Relaxed structures from a DFT study of these cases:
- the reaction C2H3O2* → C2H3O* + O* at a full inhibitor layer of acetic acid (bound by AcOH → C2H3O2* + ½ H2; 7.6 per nm²) on bare Ru(0001)
- the reaction C2H3O2* → CH3* + CO2 at a full inhibitor layer of acetic acid (bound by AcOH → C2H3O2* + ½ H2; 7.6 per nm²) on bare Ru(0001)

They can include metastable forms and reference structures, such as a clean host or a free molecule. Learned potentials proposed many of the starting structures, and made any amorphous part.

A slab (C23H36O22Ru100), relaxed in r2SCAN+rVV10 with the first 50 atoms held:
181
Lattice="13.485 0 0 -6.7425 11.6784 0 0 0 27.5" pbc="T T F"
Ru 0 1.557 6
Ru 2.697 1.557 6
Ru 5.394 1.557 6
Ru 8.091 1.557 6
Ru 10.788 1.557 6
Ru -1.349 3.893 6
Ru 1.348 3.893 6
Ru 4.045 3.893 6
Ru 6.742 3.893 6
Ru 9.439 3.893 6
Ru -2.697 6.229 6
Ru 0 6.229 6
Ru 2.697 6.229 6
Ru 5.394 6.229 6
Ru 8.091 6.229 6
Ru -4.046 8.564 6
Ru -1.349 8.564 6
Ru 1.348 8.564 6
Ru 4.045 8.564 6
Ru 6.742 8.564 6
Ru -5.394 10.9 6
Ru -2.697 10.9 6
Ru 0 10.9 6
Ru 2.697 10.9 6
Ru 5.394 10.9 6
Ru 1.348 0.779 8.126
Ru 4.045 0.779 8.126
Ru 6.742 0.779 8.126
Ru 9.439 0.779 8.126
Ru 12.136 0.779 8.126
Ru 0 3.114 8.126
Ru 2.697 3.114 8.126
Ru 5.394 3.114 8.126
Ru 8.091 3.114 8.126
Ru 10.788 3.114 8.126
Ru -1.349 5.45 8.126
Ru 1.348 5.45 8.126
Ru 4.045 5.45 8.126
Ru 6.742 5.45 8.126
Ru 9.439 5.45 8.126
Ru -2.697 7.786 8.126
Ru 0 7.786 8.126
Ru 2.697 7.786 8.126
Ru 5.394 7.786 8.126
Ru 8.091 7.786 8.126
Ru -4.046 10.121 8.126
Ru -1.349 10.121 8.126
Ru 1.348 10.121 8.126
Ru 4.045 10.121 8.126
Ru 6.742 10.121 8.126
Ru 2.708 1.546 10.241
Ru -0.002 1.554 10.236
Ru -1.353 3.894 10.25
Ru 1.35 3.888 10.213
Ru 4.057 3.888 10.243
Ru -0.003 6.234 10.238
Ru 2.695 6.228 10.238
Ru 5.406 1.555 10.255
Ru 8.092 1.559 10.258
Ru 10.793 1.563 10.262
Ru 6.751 3.896 10.261
Ru 9.446 3.889 10.271
Ru -2.702 6.232 10.251
Ru 5.392 6.23 10.256
Ru 8.092 6.227 10.258
Ru -4.049 8.565 10.261
Ru -1.356 8.564 10.257
Ru 1.349 8.569 10.251
Ru 4.04 8.559 10.254
Ru 6.735 8.562 10.267
Ru -5.401 10.895 10.261
Ru -2.695 10.898 10.263
Ru -0.002 10.898 10.261
Ru 2.695 10.906 10.255
Ru 5.397 10.901 10.259
Ru 1.357 0.782 12.272
Ru 4.078 0.806 12.293
Ru 6.778 0.752 12.302
Ru 9.489 0.799 12.303
Ru 12.147 0.78 12.294
Ru 0.052 3.126 12.263
Ru 2.665 3.129 12.257
Ru 5.4 3.091 12.29
Ru 8.111 3.13 12.309
Ru 10.846 3.143 12.316
Ru 1.347 5.38 12.259
Ru 4.041 5.427 12.284
Ru 9.416 5.445 12.308
Ru -1.343 5.451 12.282
Ru 6.695 5.465 12.309
Ru -2.703 7.8 12.303
Ru 0.016 7.771 12.279
Ru 2.651 7.751 12.287
Ru 5.344 7.797 12.305
Ru 8.077 7.794 12.288
Ru -1.364 10.093 12.305
Ru 1.347 10.135 12.296
Ru 4.041 10.095 12.282
Ru 6.744 10.096 12.325
Ru -4.058 10.173 12.318
C 1.404 3.825 14.026
O 1.435 0.756 14.314
O -1.287 5.33 14.35
O 4.143 5.353 14.348
O 0.162 7.648 14.345
O 7.995 7.906 14.321
O 4.028 9.908 14.336
O 6.952 0.567 14.362
O 12.021 0.753 14.355
O 9.775 0.854 14.362
O 4.206 1.002 14.37
O 5.372 2.907 14.368
H 0.562 3.234 14.438
H 2.324 3.331 14.409
O 8.204 3.312 14.37
O 11.169 3.341 14.428
O 9.229 5.315 14.366
O 6.386 5.505 14.381
O 2.394 7.569 14.366
O 5.066 7.926 14.389
O -2.642 7.97 14.355
O 6.858 9.844 14.435
O -1.473 9.889 14.375
O 1.289 10.279 14.368
O -4.123 10.529 14.428
H 1.381 4.833 14.477
C 10.901 0.809 14.932
C 4.845 1.922 14.946
C 8.657 4.343 14.937
C 5.257 5.43 14.938
C 1.268 7.525 14.929
C -2.054 8.919 14.937
C 4.477 8.898 14.936
C 7.454 8.851 14.949
C 0.778 11.279 14.94
C -4.7 11.524 14.944
C -1.736 4.327 14.962
C 2.002 0.02 16.436
C 10.894 0.826 16.433
C 4.947 1.862 16.445
C -1.493 4.318 16.448
C 8.553 4.395 16.434
C 5.225 5.398 16.439
C 1.234 7.266 16.411
C 7.558 8.727 16.444
C -2.024 8.891 16.438
C 4.297 8.892 16.427
C 0.828 11.326 16.44
H -0.415 4.343 16.619
H 3.269 9.172 16.648
H 2.369 1.016 16.678
H 0.326 6.722 16.663
H 2.119 6.71 16.716
H 7.086 7.791 16.741
H -4.87 8.658 16.703
H -5.785 11.655 16.747
H 7.848 0.651 16.762
H 4.76 0.85 16.794
H 11.9 0.974 16.82
H 10.227 1.616 16.78
H 5.94 2.188 16.75
H 7.632 3.915 16.754
H 5.484 4.394 16.768
H 8.594 5.427 16.778
H 4.228 5.638 16.802
H -2.608 8.056 16.819
H -0.99 8.793 16.766
H -2.408 9.835 16.827
H 1.54 10.599 16.823
H -0.164 11.097 16.832
H 3.755 11.557 16.795
H 4.207 2.533 16.889
H -1.908 3.435 16.924
H 9.389 3.843 16.866
H -1.921 5.222 16.884
H 5.963 6.082 16.851
H 4.521 7.92 16.854
H 1.224 8.218 16.946
H 4.951 9.644 16.867
H 7.099 9.557 16.969
H -4.165 10.945 16.965
